Relaxed structures: P6/mmm TaB2(0001) on P63/mcm Zr5Si3(0001)

7 cells of TaB2(0001) on 1 of Zr5Si3(0001), with [1-540] along [11-20]; the film is strained by −2.1% and −2.1% in the plane and +2.0% along its normal. The learned potential PET-MAD placed the film on the substrate, for up to three pairs of terminations. DFT then relaxed up to 6 Å on each side of the interface, with the rest of the substrate held and the rest of the film rigid, and the same atoms of each slab alone.

The interface (56 B, 15 Si, 28 Ta and 25 Zr atoms), relaxed in r2SCAN+rVV10:
124
Lattice="7.9853 0 0 -3.9926 6.9155 0 0 0 40.32" pbc="T T F"
Zr 3.993 2.313 7.026
Zr -0.004 4.614 7.026
Si 3.164 0.003 8.322
Si -1.582 2.743 8.325
Si 2.411 4.179 8.325
Zr 5.977 0.004 8.539
Zr 1.005 1.74 8.54
Zr -2.99 5.184 8.542
Zr 3.995 2.306 9.766
Zr -0.001 4.612 9.766
Zr 2.031 0 11.161
Si 4.878 -0.001 11.165
Zr 6.969 1.758 11.16
Si 1.555 2.692 11.164
Si -2.438 4.222 11.166
Zr 2.976 5.156 11.162
Zr 3.993 2.305 12.553
Zr 0 4.61 12.553
Si 3.107 0 13.941
Zr 5.958 0 13.941
Zr 1.014 1.756 13.941
Si -1.554 2.691 13.941
Si 2.439 4.225 13.941
Zr -2.979 5.16 13.941
Zr -0.007 4.623 15.321
Zr 4.007 2.308 15.382
Si 4.853 0.025 16.698
Zr -1.01 1.771 16.719
Si 1.597 2.712 16.7
Si 5.534 4.19 16.704
Zr 2.97 5.173 16.726
Zr -1.953 6.908 16.725
Zr -0.002 4.608 18.11
Zr 3.996 2.297 18.463
Zr 0.98 1.71 19.287
Zr 4.979 5.194 19.294
Zr 2 6.912 19.288
Si -1.486 2.798 19.556
Si 2.303 4.223 19.561
Si -0.829 6.798 19.562
Ta 0 4.608 21.165
Ta 4.541 0.676 21.735
Ta 2.305 2.641 21.733
Ta 5.13 3.596 21.727
Ta -0.582 1.633 21.763
Ta 2.88 5.597 21.763
Ta -2.287 6.606 21.77
B 6.263 0.317 23.338
B 2.854 0.981 23.334
B 1.138 1.335 23.345
B 5.711 1.987 23.326
B 0.564 2.991 23.271
B -1.123 3.316 23.285
B 3.413 3.957 23.328
B 1.685 4.284 23.28
B -1.688 4.935 23.273
B 4.578 5.264 23.346
B 1.126 5.912 23.271
B -0.558 6.227 23.284
B -0.002 0.004 23.352
B 3.992 2.305 23.351
Ta 4.571 0.657 25.012
Ta -0.581 1.655 25.018
Ta 2.272 2.635 25.024
Ta 5.129 3.63 25.02
Ta 0.004 4.61 25.009
Ta 2.852 5.593 25.024
Ta -2.275 6.582 25.025
B 0 0.001 26.683
B 6.274 0.33 26.683
B 2.851 0.989 26.683
B 1.14 1.318 26.683
B 5.703 1.977 26.683
B 3.992 2.306 26.683
B 0.57 2.965 26.683
B -1.141 3.294 26.683
B 3.422 3.953 26.683
B 1.711 4.282 26.683
B -1.712 4.941 26.683
B 4.563 5.27 26.683
B 1.14 5.928 26.683
B -0.571 6.258 26.683
Ta 4.563 0.659 28.372
Ta -0.571 1.647 28.372
Ta 2.281 2.635 28.372
Ta 5.133 3.623 28.372
Ta 0 4.611 28.372
Ta 2.851 5.599 28.372
Ta -2.282 6.587 28.372
B -0.001 0.001 30.053
B 6.275 0.33 30.053
B 2.851 0.989 30.053
B 1.141 1.318 30.053
B 5.703 1.977 30.053
B 3.993 2.306 30.053
B 0.569 2.965 30.053
B -1.14 3.294 30.053
B 3.421 3.953 30.053
B 1.712 4.282 30.053
B -1.712 4.941 30.053
B 4.563 5.27 30.053
B 1.14 5.929 30.053
B -0.57 6.258 30.053
Ta 4.563 0.656 31.734
Ta -0.571 1.645 31.734
Ta 2.281 2.632 31.734
Ta 5.133 3.62 31.734
Ta 0 4.608 31.734
Ta 2.852 5.596 31.734
Ta -2.282 6.584 31.734
B 6.277 0.329 33.396
B 2.854 0.986 33.394
B 1.143 1.317 33.396
B 5.706 1.974 33.394
B 3.995 2.304 33.396
B 0.572 2.962 33.394
B -1.138 3.292 33.396
B 3.424 3.95 33.394
B 1.713 4.28 33.396
B -1.709 4.937 33.394
B 4.565 5.268 33.396
B 1.143 5.925 33.394
B -0.568 6.256 33.396
B -3.991 6.913 33.394

The strained slab of P6/mmm TaB2(0001) alone (56 B and 28 Ta atoms), relaxed in r2SCAN+rVV10:
84
Lattice="7.9853 0 0 -3.9926 6.9155 0 0 0 25.6" pbc="T T F"
Ta 4.554 0.663 6.987
Ta -0.579 1.651 6.987
Ta 2.273 2.639 6.987
Ta 5.125 3.627 6.987
Ta -0.009 4.615 6.987
Ta 2.843 5.603 6.987
Ta -2.29 6.591 6.987
B 7.974 0.008 8.539
B 6.268 0.331 8.539
B 2.841 0.996 8.539
B 1.134 1.319 8.539
B 5.693 1.984 8.539
B 3.986 2.307 8.539
B 0.559 2.971 8.539
B -1.147 3.295 8.539
B 3.411 3.959 8.539
B 1.705 4.283 8.539
B -1.722 4.947 8.539
B 4.556 5.271 8.539
B 1.13 5.935 8.539
B -0.577 6.259 8.539
Ta 4.554 0.663 10.228
Ta -0.579 1.651 10.228
Ta 2.273 2.639 10.228
Ta 5.125 3.627 10.228
Ta -0.009 4.615 10.228
Ta 2.843 5.603 10.228
Ta -2.29 6.591 10.228
B 7.976 0.005 11.907
B 6.265 0.334 11.907
B 2.843 0.993 11.907
B 1.132 1.322 11.907
B 5.695 1.981 11.907
B 3.984 2.31 11.907
B 0.562 2.969 11.907
B -1.15 3.298 11.907
B 3.413 3.957 11.907
B 1.702 4.286 11.907
B -1.72 4.944 11.907
B 4.554 5.274 11.907
B 1.132 5.932 11.907
B -0.579 6.262 11.907
Ta 4.554 0.663 13.596
Ta -0.579 1.651 13.596
Ta 2.273 2.639 13.596
Ta 5.125 3.627 13.596
Ta -0.009 4.615 13.596
Ta 2.843 5.603 13.596
Ta -2.29 6.591 13.596
B 7.976 0.005 15.277
B 6.266 0.334 15.277
B 2.842 0.993 15.277
B 1.133 1.322 15.277
B 5.694 1.981 15.277
B 3.985 2.31 15.277
B 0.561 2.969 15.277
B -1.149 3.298 15.277
B 3.413 3.957 15.277
B 1.703 4.286 15.277
B -1.721 4.945 15.277
B 4.555 5.274 15.277
B 1.131 5.933 15.277
B -0.579 6.261 15.277
Ta 4.554 0.66 16.958
Ta -0.579 1.648 16.958
Ta 2.273 2.636 16.958
Ta 5.125 3.624 16.958
Ta -0.009 4.612 16.958
Ta 2.843 5.6 16.958
Ta -2.29 6.588 16.958
B 7.979 0.002 18.618
B 6.268 0.333 18.619
B 2.846 0.99 18.618
B 1.135 1.321 18.619
B 5.697 1.978 18.618
B 3.987 2.308 18.619
B 0.564 2.966 18.618
B -1.147 3.296 18.619
B 3.416 3.953 18.618
B 1.705 4.284 18.619
B -1.718 4.941 18.618
B 4.557 5.272 18.619
B 1.134 5.929 18.618
B -0.576 6.26 18.619

The interface (56 B, 15 Si, 28 Ta and 25 Zr atoms), relaxed in r2SCAN+rVV10:
124
Lattice="7.9853 0 0 -3.9926 6.9155 0 0 0 40.32" pbc="T T F"
Si 3.064 0.002 7.286
Zr 5.979 0.002 7.299
Zr 1.004 1.743 7.299
Si -1.534 2.656 7.285
Si 2.459 4.262 7.287
Zr -2.991 5.181 7.299
Zr 3.994 2.306 8.406
Zr -0.003 4.612 8.404
Si 4.869 0.001 9.918
Si 1.558 2.699 9.918
Si -2.434 4.216 9.919
Zr 2.027 0.001 9.988
Zr -1.015 1.758 9.988
Zr 2.977 5.158 9.989
Zr 3.993 2.304 11.326
Zr 0 4.611 11.324
Si 3.107 0 12.729
Zr 5.958 0 12.729
Zr 1.014 1.756 12.729
Si -1.554 2.691 12.729
Si 2.439 4.225 12.729
Zr -2.979 5.16 12.729
Zr 3.993 2.305 14.117
Zr 0 4.61 14.117
Si 1.587 2.714 15.399
Zr 3.038 5.215 15.43
Si 0.859 6.898 15.422
Zr -0.987 1.714 15.472
Zr -2.004 6.885 15.476
Si 5.574 4.17 15.552
Zr 3.938 2.225 16.933
Zr 0.115 4.611 16.951
Si 6.462 2.569 18.135
Si 2.663 4.615 18.076
Si -1.165 6.878 18.151
Zr -2.807 4.862 18.983
Zr 5.417 0.126 19.631
Zr 0.376 1.03 19.569
Zr 3.18 2.224 19.783
Zr 0.652 4.085 19.796
B -3.139 6.349 21.338
B 3.696 0.463 21.413
B 1.991 0.779 21.422
B 6.544 1.437 21.405
B 4.868 1.801 21.421
B 1.394 2.437 21.419
B 4.289 3.48 21.39
B 2.542 3.799 21.446
B -0.936 4.426 21.432
B -2.586 4.754 21.448
B 1.97 5.418 21.422
B 0.228 5.751 21.438
B 3.133 6.689 21.375
B -0.343 2.747 21.454
Ta 5.4 0.141 23.123
Ta 0.262 1.116 23.116
Ta 3.121 2.118 23.102
Ta 5.964 3.096 23.146
Ta 0.822 4.094 23.118
Ta 3.683 5.084 23.136
Ta -1.451 6.072 23.145
B 3.687 0.475 24.786
B 1.977 0.801 24.787
B 6.54 1.457 24.789
B 4.824 1.783 24.788
B 1.406 2.447 24.769
B -0.304 2.764 24.79
B 4.25 3.434 24.786
B 2.54 3.756 24.785
B -0.876 4.421 24.796
B -2.589 4.745 24.794
B 1.971 5.41 24.79
B 0.261 5.734 24.79
B -3.159 6.403 24.792
B 3.112 6.721 24.788
Ta 5.396 0.139 26.481
Ta 0.262 1.127 26.481
Ta 3.114 2.115 26.481
Ta 5.966 3.103 26.481
Ta 0.833 4.09 26.481
Ta 3.685 5.079 26.481
Ta -1.449 6.066 26.481
B 3.685 0.468 28.169
B 1.974 0.797 28.169
B 6.537 1.456 28.169
B 4.825 1.785 28.169
B 1.403 2.444 28.169
B -0.308 2.773 28.169
B 4.255 3.432 28.169
B 2.544 3.761 28.169
B -0.878 4.42 28.169
B -2.59 4.749 28.169
B 1.974 5.408 28.169
B 0.262 5.737 28.169
B -3.16 6.396 28.169
B 3.114 6.725 28.169
Ta 5.396 0.137 29.873
Ta 0.263 1.125 29.873
Ta 3.115 2.113 29.873
Ta 5.966 3.101 29.873
Ta 0.833 4.089 29.873
Ta 3.685 5.077 29.873
Ta -1.449 6.065 29.873
B 3.683 0.468 31.529
B 1.973 0.796 31.528
B 6.535 1.456 31.529
B 4.824 1.784 31.528
B 1.402 2.444 31.529
B -0.309 2.772 31.528
B 4.254 3.432 31.529
B 2.543 3.76 31.528
B -0.88 4.42 31.529
B -2.591 4.747 31.528
B 1.972 5.407 31.529
B 0.261 5.735 31.528
B -3.161 6.395 31.529
B 3.113 6.723 31.528
Ta 5.395 0.138 33.095
Ta 0.261 1.125 33.095
Ta 3.113 2.113 33.095
Ta 5.965 3.101 33.095
Ta 0.832 4.089 33.095
Ta 3.684 5.077 33.095
Ta -1.45 6.065 33.095

The strained slab of P6/mmm TaB2(0001) alone (56 B and 28 Ta atoms), relaxed in r2SCAN+rVV10:
84
Lattice="7.9853 0 0 -3.9926 6.9155 0 0 0 25.6" pbc="T T F"
B 3.715 0.441 7.007
B 2.005 0.764 7.007
B 6.567 1.429 7.007
B 4.857 1.752 7.007
B 1.434 2.417 7.007
B -0.276 2.74 7.007
B 4.286 3.405 7.008
B 2.576 3.728 7.007
B -0.848 4.393 7.007
B -2.558 4.716 7.007
B 2.004 5.381 7.007
B 0.294 5.704 7.007
B -3.129 6.369 7.007
B 3.146 6.692 7.007
Ta 5.427 0.109 8.681
Ta 0.294 1.097 8.681
Ta 3.146 2.084 8.681
Ta 5.997 3.072 8.681
Ta 0.864 4.06 8.681
Ta 3.716 5.048 8.681
Ta -1.417 6.036 8.681
B 3.715 0.444 10.322
B 2.006 0.762 10.322
B 6.567 1.432 10.322
B 4.857 1.749 10.322
B 1.434 2.42 10.322
B -0.276 2.737 10.322
B 4.286 3.408 10.322
B 2.576 3.725 10.322
B -0.848 4.396 10.322
B -2.557 4.713 10.322
B 2.004 5.383 10.322
B 0.294 5.701 10.322
B -3.129 6.371 10.322
B 3.146 6.689 10.322
Ta 5.427 0.109 12.004
Ta 0.294 1.097 12.004
Ta 3.146 2.085 12.004
Ta 5.997 3.072 12.004
Ta 0.864 4.06 12.004
Ta 3.716 5.048 12.004
Ta -1.417 6.036 12.004
B 3.716 0.438 13.692
B 2.005 0.767 13.692
B 6.568 1.426 13.692
B 4.857 1.755 13.692
B 1.435 2.414 13.692
B -0.277 2.743 13.692
B 4.286 3.402 13.692
B 2.575 3.731 13.692
B -0.847 4.39 13.692
B -2.558 4.719 13.692
B 2.005 5.378 13.692
B 0.294 5.707 13.692
B -3.128 6.366 13.692
B 3.146 6.695 13.692
Ta 5.427 0.107 15.396
Ta 0.294 1.095 15.396
Ta 3.146 2.083 15.396
Ta 5.998 3.071 15.396
Ta 0.864 4.059 15.396
Ta 3.716 5.047 15.396
Ta -1.417 6.035 15.396
B 3.715 0.438 17.052
B 2.004 0.766 17.051
B 6.566 1.426 17.052
B 4.856 1.754 17.051
B 1.433 2.414 17.052
B -0.278 2.742 17.051
B 4.285 3.401 17.052
B 2.574 3.729 17.051
B -0.848 4.389 17.052
B -2.559 4.717 17.051
B 2.004 5.377 17.052
B 0.293 5.705 17.051
B -3.13 6.365 17.052
B 3.145 6.693 17.051
Ta 5.426 0.107 18.618
Ta 0.293 1.095 18.618
Ta 3.145 2.083 18.618
Ta 5.997 3.071 18.618
Ta 0.863 4.059 18.618
Ta 3.715 5.047 18.618
Ta -1.418 6.035 18.618

The interface (56 B, 15 Si, 28 Ta and 25 Zr atoms), relaxed in r2SCAN+rVV10:
124
Lattice="7.9853 0 0 -3.9926 6.9155 0 0 0 40.32" pbc="T T F"
Zr 3.992 2.314 6.823
Si 3.142 0.065 8.134
Si 6.36 2.692 8.139
Si 2.475 4.168 8.142
Zr 5.987 0.001 8.289
Zr 0.996 1.733 8.291
Zr -2.994 5.196 8.291
Zr -0.004 4.614 9.334
Zr 3.994 2.306 9.568
Zr 2.033 0.005 10.914
Zr 6.964 1.757 10.913
Si 1.536 2.708 10.89
Si -2.417 4.231 10.89
Zr 2.979 5.152 10.913
Si 0.88 6.893 10.889
Zr 3.993 2.305 12.295
Zr 0 4.61 12.295
Si 3.107 0 13.683
Zr 5.958 0 13.683
Zr 1.014 1.756 13.683
Si -1.554 2.691 13.683
Si 2.439 4.225 13.683
Zr -2.979 5.16 13.683
Zr 4.007 2.308 15.043
Zr -0.009 4.616 15.087
Zr -1.001 1.765 16.456
Si 1.542 2.713 16.464
Si -2.432 4.254 16.47
Zr 2.983 5.186 16.46
Zr -1.957 6.912 16.471
Si 0.897 6.892 16.462
Zr 4.001 2.293 17.716
Zr -0.008 4.615 17.96
Zr 5.966 0.036 19.217
Zr 1.005 1.713 19.225
Zr 4.957 5.191 19.235
Si -1.439 2.836 19.543
Si -0.831 6.757 19.543
Si 2.251 4.268 19.552
Zr 3.989 2.322 20.083
Ta -0.006 4.621 20.974
Ta -0.609 1.682 21.877
Ta 2.864 5.556 21.878
Ta -2.226 6.618 21.891
Ta 4.559 0.586 22.009
Ta 2.208 2.692 22.014
Ta 5.21 3.667 22.019
B 0.003 0.012 23.505
B 6.286 0.319 23.539
B 1.124 1.329 23.546
B 0.553 2.998 23.517
B -1.113 3.318 23.539
B 1.689 4.302 23.537
B -1.679 4.958 23.514
B 4.575 5.292 23.549
B 1.138 5.912 23.513
B -0.563 6.234 23.54
B 2.844 0.992 23.563
B 5.72 1.98 23.561
B 3.996 2.311 23.565
B 3.424 3.976 23.562
Ta 4.577 0.665 25.247
Ta -0.578 1.652 25.242
Ta 5.131 3.639 25.248
Ta 2.866 5.604 25.248
Ta 2.283 2.641 25.258
Ta 0.007 4.619 25.251
Ta -2.282 6.601 25.257
B 0.003 0.009 26.91
B 6.277 0.339 26.91
B 2.855 0.997 26.91
B 1.144 1.327 26.91
B 5.707 1.985 26.91
B 3.996 2.314 26.91
B 0.574 2.973 26.91
B -1.137 3.302 26.91
B 3.426 3.961 26.91
B 1.714 4.29 26.91
B -1.708 4.949 26.91
B 4.566 5.278 26.91
B 1.144 5.937 26.91
B -0.567 6.266 26.91
Ta 4.566 0.668 28.599
Ta -0.567 1.656 28.599
Ta 2.285 2.644 28.599
Ta 5.137 3.632 28.599
Ta 0.003 4.62 28.599
Ta 2.855 5.607 28.599
Ta -2.278 6.596 28.599
B 0.003 0.009 30.28
B 6.278 0.338 30.28
B 2.855 0.997 30.28
B 1.145 1.326 30.28
B 5.706 1.985 30.28
B 3.997 2.314 30.28
B 0.573 2.973 30.28
B -1.137 3.302 30.28
B 3.425 3.961 30.28
B 1.715 4.29 30.28
B -1.709 4.949 30.28
B 4.567 5.278 30.28
B 1.143 5.937 30.28
B -0.566 6.266 30.28
Ta 4.566 0.665 31.961
Ta -0.567 1.653 31.961
Ta 2.285 2.641 31.961
Ta 5.137 3.629 31.961
Ta 0.004 4.617 31.961
Ta 2.855 5.604 31.961
Ta -2.278 6.593 31.961
B 0.006 0.006 33.621
B 6.28 0.337 33.623
B 2.858 0.994 33.621
B 1.147 1.325 33.623
B 5.71 1.982 33.621
B 3.999 2.313 33.623
B 0.576 2.97 33.621
B -1.135 3.301 33.623
B 3.428 3.958 33.621
B 1.717 4.289 33.623
B -1.705 4.946 33.621
B 4.569 5.277 33.623
B 1.147 5.934 33.621
B -0.564 6.265 33.623
